Relaxed structures: Fm-3m LaSb(100) on Fm-3m YP(100)

4 cells of LaSb(100) on 5 of YP(100), with [01-1] along [01-3]; the film is strained by −3.1% and −3.1% in the plane and +0.6% along its normal. The learned potential PET-MAD placed the film on the substrate, for up to three pairs of terminations. DFT then relaxed up to 6 Å on each side of the interface, with the rest of the substrate held and the rest of the film rigid, and the same atoms of each slab alone.

The interface (16 La, 25 P, 16 Sb and 25 Y atoms), relaxed in r2SCAN+rVV10:
82
Lattice="4.009 8.018 0 -8.018 4.009 0 0 0 38.4" pbc="T T F"
P -2.004 2.008 6.985
P -6.013 6.017 6.985
P -2.004 6.017 6.985
P 2.005 6.017 6.985
P -2.004 10.026 6.985
Y -0.001 0.004 7.103
Y -4.01 4.013 7.103
Y -0.001 4.013 7.103
Y -4.01 8.022 7.103
Y -0.001 8.022 7.103
Y -2.005 2.006 9.831
Y -6.014 6.015 9.831
Y -2.005 6.015 9.831
Y 2.004 6.015 9.831
Y -2.005 10.024 9.831
P -0.003 0.002 9.857
P -4.012 4.011 9.857
P -0.003 4.011 9.857
P -4.012 8.02 9.857
P -0.003 8.02 9.857
Y 0 0 12.676
P -2.005 2.005 12.676
Y -4.009 4.009 12.676
Y 0 4.009 12.676
P -6.013 6.014 12.676
P -2.004 6.014 12.676
P 2.004 6.013 12.676
Y -4.009 8.018 12.676
Y 0 8.018 12.676
P -2.004 10.023 12.676
Y -1.966 2.007 15.504
P -4.014 4.014 15.464
P 0.008 4.043 15.513
Y -6.036 6.034 15.518
Y -1.988 6.039 15.517
Y 2.022 6.008 15.528
P -4.02 8.005 15.518
P 0.043 8.018 15.511
Y -2.008 9.988 15.508
P -3.991 12.009 15.522
Y -4.039 4.003 18.109
Y -0.036 4.105 18.33
Y -4.033 7.944 18.345
Y 0.124 8.067 18.288
Y -3.936 11.977 18.315
P -1.942 2.11 18.359
P -6.092 5.997 18.393
P 2.076 6.021 18.441
P -2.035 6.051 18.409
P -1.928 9.905 18.353
La 0.458 2.05 21.52
La 2.403 6.063 21.519
La -1.625 8.081 21.533
Sb 1.35 9.002 21.517
Sb -2.609 11.145 21.502
Sb -0.532 5.007 21.561
Sb -4.553 7.098 21.569
La -3.516 4.059 21.664
Sb 0.451 2.061 24.825
Sb -3.555 4.063 24.818
La -0.534 5.069 24.822
Sb 2.458 6.07 24.843
La -4.565 7.087 24.823
Sb -1.557 8.078 24.821
La 1.456 9.058 24.808
La -2.572 11.082 24.81
La 0.453 2.059 28.116
La -3.556 4.064 28.116
Sb -0.553 5.068 28.105
La 2.457 6.068 28.116
Sb -4.562 7.073 28.105
La -1.552 8.073 28.116
Sb 1.452 9.077 28.105
Sb -2.558 11.082 28.105
La -0.55 5.072 31.285
La -4.559 7.077 31.285
La 1.455 9.081 31.285
La -2.554 11.085 31.285
Sb 0.45 2.066 31.435
Sb -3.559 4.071 31.435
Sb 2.454 6.075 31.435
Sb -1.555 8.08 31.435

The strained slab of Fm-3m LaSb(100) alone (16 La and 16 Sb atoms), relaxed in r2SCAN+rVV10:
32
Lattice="4.009 8.018 0 -8.018 4.009 0 0 0 23.04" pbc="T T F"
Sb -0.514 5.075 6.557
Sb -4.523 7.079 6.557
Sb 1.491 9.084 6.557
Sb -2.518 11.088 6.557
La 0.488 2.068 6.659
La -3.521 4.072 6.659
La 2.493 6.077 6.659
La -1.516 8.081 6.659
Sb 0.488 2.062 9.883
Sb -3.521 4.067 9.883
La -0.514 5.069 9.851
Sb 2.492 6.071 9.883
La -4.523 7.074 9.851
Sb -1.517 8.076 9.883
La 1.49 9.078 9.851
La -2.519 11.083 9.851
La 0.492 2.052 13.162
La -3.518 4.056 13.162
Sb -0.514 5.061 13.151
La 2.496 6.061 13.162
Sb -4.523 7.065 13.151
La -1.513 8.065 13.162
Sb 1.49 9.07 13.151
Sb -2.519 11.074 13.151
La -0.511 5.065 16.331
La -4.52 7.069 16.331
La 1.493 9.074 16.331
La -2.516 11.078 16.331
Sb 0.489 2.059 16.482
Sb -3.52 4.063 16.482
Sb 2.493 6.068 16.482
Sb -1.516 8.072 16.482
